Relaxed structures: P63/mmc K3Bi(0001) on P-3m1 Ge2As2Te5(0001)

3 cells of K3Bi(0001) on 7 of Ge2As2Te5(0001), with [1-100] along [5-4-10]; the film is strained by +2.5% and +2.5% in the plane and −0.6% along its normal. The learned potential PET-MAD placed the film on the substrate, for up to three pairs of terminations. DFT then relaxed up to 6 Å on each side of the interface, with the rest of the substrate held and the rest of the film rigid, and the same atoms of each slab alone.

The interface (28 As, 15 Bi, 28 Ge, 45 K and 70 Te atoms), relaxed in r2SCAN+rVV10:
186
Lattice="-2.0555 10.6807 0 -8.222 -7.1205 0 0 0 71.68" pbc="T T F"
Te -8.221 -2.373 6.609
Te -4.11 -2.373 6.609
Te -6.165 1.187 6.609
Te -2.054 1.187 6.609
Te -8.221 4.747 6.609
Te -4.11 4.747 6.609
Te -2.054 8.308 6.609
As -6.166 -3.559 8.174
As -8.221 0.002 8.174
As -4.11 0.002 8.174
As 0.001 0.002 8.174
As -6.166 3.562 8.174
As -2.055 3.562 8.174
As -4.11 7.122 8.174
Te -8.218 -4.746 10
Te -6.162 -1.186 10
Te -2.051 -1.185 10
Te -8.218 2.375 10
Te -4.107 2.375 10
Te -6.162 5.935 10
Te -2.051 5.935 10
Ge -8.222 -2.373 11.698
Ge -4.111 -2.373 11.698
Ge -6.167 1.187 11.698
Ge -2.055 1.187 11.698
Ge -8.222 4.747 11.698
Ge -4.111 4.747 11.698
Ge -2.055 8.307 11.698
Te -6.167 -3.56 13.471
Te -8.222 0 13.471
Te -4.111 0 13.471
Te 0 0 13.471
Te -6.167 3.56 13.471
Te -2.055 3.56 13.471
Te -4.111 7.12 13.471
Ge -8.222 -4.747 15.245
Ge -6.167 -1.187 15.245
Ge -2.055 -1.187 15.245
Ge -8.222 2.374 15.245
Ge -4.111 2.373 15.245
Ge -6.167 5.934 15.245
Ge -2.055 5.934 15.245
Te -8.222 -2.373 16.946
Te -4.111 -2.373 16.946
Te -6.167 1.187 16.946
Te -2.055 1.187 16.946
Te -8.222 4.747 16.946
Te -4.111 4.747 16.946
Te -2.055 8.307 16.946
As -6.167 -3.56 18.812
As -8.222 0 18.812
As -4.111 0 18.812
As 0 0 18.812
As -6.167 3.56 18.812
As -2.055 3.56 18.812
As -4.111 7.12 18.812
Te -8.222 -4.747 20.346
Te -6.167 -1.187 20.346
Te -2.055 -1.187 20.346
Te -8.222 2.374 20.346
Te -4.111 2.373 20.346
Te -6.167 5.934 20.346
Te -2.055 5.934 20.346
Te -8.222 -2.373 23.482
Te -4.111 -2.373 23.482
Te -6.167 1.187 23.482
Te -2.055 1.187 23.482
Te -8.222 4.747 23.482
Te -4.111 4.747 23.482
Te -2.055 8.307 23.482
As -6.167 -3.56 25.016
As -8.222 0 25.016
As -4.111 0 25.016
As 0 0 25.016
As -6.167 3.56 25.016
As -2.055 3.56 25.016
As -4.111 7.12 25.016
Te -8.222 -4.747 26.882
Te -6.167 -1.187 26.882
Te -2.055 -1.187 26.882
Te -8.222 2.374 26.882
Te -4.111 2.373 26.882
Te -6.167 5.934 26.882
Te -2.055 5.934 26.882
Ge -8.222 -2.373 28.583
Ge -4.111 -2.373 28.583
Ge -6.167 1.187 28.583
Ge -2.055 1.187 28.583
Ge -8.222 4.747 28.583
Ge -4.111 4.747 28.583
Ge -2.055 8.307 28.583
Te -6.167 -3.56 30.357
Te -8.222 0 30.357
Te -4.111 0 30.357
Te 0 0 30.357
Te -6.167 3.56 30.357
Te -2.055 3.56 30.357
Te -4.111 7.12 30.357
Ge -8.222 -4.747 32.13
Ge -6.167 -1.187 32.13
Ge -2.055 -1.187 32.13
Ge -8.222 2.374 32.13
Ge -4.111 2.373 32.13
Ge -6.167 5.934 32.13
Ge -2.055 5.934 32.13
Te -8.234 -2.392 33.864
Te -4.122 -2.387 33.856
Te -6.171 1.182 33.875
Te -2.047 1.182 33.864
Te -4.107 4.739 33.851
Te -8.237 4.755 33.861
Te -2.063 8.312 33.853
As -8.223 0.025 35.644
As -4.121 -0.002 35.646
As -6.156 3.566 35.644
As -6.119 -3.551 35.657
As -2.078 3.614 35.658
As -2.083 10.655 35.66
As -4.109 7.123 35.755
Te -8.227 -4.755 37.228
Te -6.166 -1.121 37.185
Te -8.16 2.332 37.189
Te -4.181 2.337 37.185
Te -2.074 -1.22 37.286
Te -6.141 5.927 37.283
Te -2.067 5.954 37.288
K -6.245 -3.226 39.834
K -2.323 3.326 39.833
K -9.961 3.431 39.836
K -6.18 1.185 40.417
K -4.124 7.117 40.586
Bi -8.832 -1.302 41.723
Bi -2.696 0.133 41.728
Bi -7.014 4.726 41.728
K -8.24 -4.744 42.919
K -5.276 -2.095 43.295
K -9.467 2.042 43.301
K -3.8 3.602 43.295
K -8.924 -1.191 45.253
K -2.757 -0.005 45.253
K -6.869 4.742 45.253
K -8.239 -4.752 47.056
Bi -5.498 -2.378 47.056
K -6.183 1.182 47.056
Bi -9.609 2.369 47.056
Bi -3.443 3.556 47.056
K -4.128 7.116 47.056
K -8.924 -1.191 48.859
K -2.757 -0.005 48.859
K -6.869 4.742 48.859
K -5.498 -2.378 50.646
K -9.609 2.369 50.646
K -3.443 3.556 50.646
K -8.239 -4.752 52.45
Bi -8.924 -1.191 52.45
Bi -2.757 -0.005 52.45
K -6.183 1.182 52.45
Bi -6.869 4.742 52.45
K -4.128 7.116 52.45
K -5.498 -2.378 54.253
K -9.609 2.369 54.253
K -3.443 3.556 54.253
K -8.924 -1.191 56.04
K -2.757 -0.005 56.04
K -6.869 4.742 56.04
K -8.239 -4.752 57.843
Bi -5.498 -2.378 57.843
K -6.183 1.182 57.843
Bi -9.609 2.369 57.843
Bi -3.443 3.556 57.843
K -4.128 7.116 57.843
K -8.924 -1.191 59.646
K -2.757 -0.005 59.646
K -6.869 4.742 59.646
K -5.496 -2.373 61.424
K -9.607 2.373 61.424
K -3.44 3.56 61.424
K -8.241 -4.758 63.229
K -6.186 1.176 63.229
K -4.13 7.11 63.229
Bi -8.932 -1.198 63.31
Bi -2.765 -0.011 63.31
Bi -6.876 4.736 63.31
K -5.502 -2.385 65.045
K -9.613 2.362 65.045
K -3.446 3.549 65.045

The strained slab of P63/mmc K3Bi(0001) alone (15 Bi and 45 K atoms), relaxed in r2SCAN+rVV10:
60
Lattice="-2.0555 10.6807 0 -8.222 -7.1205 0 0 0 38.4" pbc="T T F"
K -6.079 -2.879 6.592
K -9.761 3.115 6.594
K -2.727 3.306 6.591
K -6.189 1.175 8.07
K -4.134 7.109 8.06
Bi -8.906 -1.306 8.434
Bi -2.68 0.061 8.432
Bi -6.979 4.773 8.433
K -8.248 -4.762 9.436
K -5.333 -2.239 10.177
K -9.578 2.135 10.176
K -3.664 3.627 10.176
K -8.933 -1.2 12.017
K -2.767 -0.013 12.017
K -6.878 4.734 12.017
K -8.248 -4.76 13.82
Bi -5.507 -2.386 13.82
K -6.192 1.174 13.82
Bi -9.618 2.361 13.82
Bi -3.452 3.547 13.82
K -4.137 7.108 13.82
K -8.933 -1.2 15.623
K -2.767 -0.013 15.623
K -6.878 4.734 15.623
K -5.507 -2.386 17.41
K -9.618 2.361 17.41
K -3.452 3.547 17.41
K -8.248 -4.76 19.213
Bi -8.933 -1.2 19.213
Bi -2.767 -0.013 19.213
K -6.192 1.174 19.213
Bi -6.878 4.734 19.213
K -4.137 7.108 19.213
K -5.507 -2.386 21.017
K -9.618 2.361 21.017
K -3.452 3.547 21.017
K -8.933 -1.2 22.804
K -2.767 -0.013 22.804
K -6.878 4.734 22.804
K -8.248 -4.76 24.607
Bi -5.507 -2.386 24.607
K -6.192 1.174 24.607
Bi -9.618 2.361 24.607
Bi -3.452 3.547 24.607
K -4.137 7.108 24.607
K -8.933 -1.2 26.41
K -2.767 -0.013 26.41
K -6.878 4.734 26.41
K -5.505 -2.382 28.188
K -9.616 2.365 28.188
K -3.449 3.552 28.188
K -8.25 -4.766 29.993
K -6.195 1.168 29.993
K -4.139 7.101 29.993
Bi -8.941 -1.206 30.073
Bi -2.774 -0.019 30.073
Bi -6.885 4.728 30.073
K -5.511 -2.393 31.809
K -9.622 2.354 31.809
K -3.455 3.541 31.809
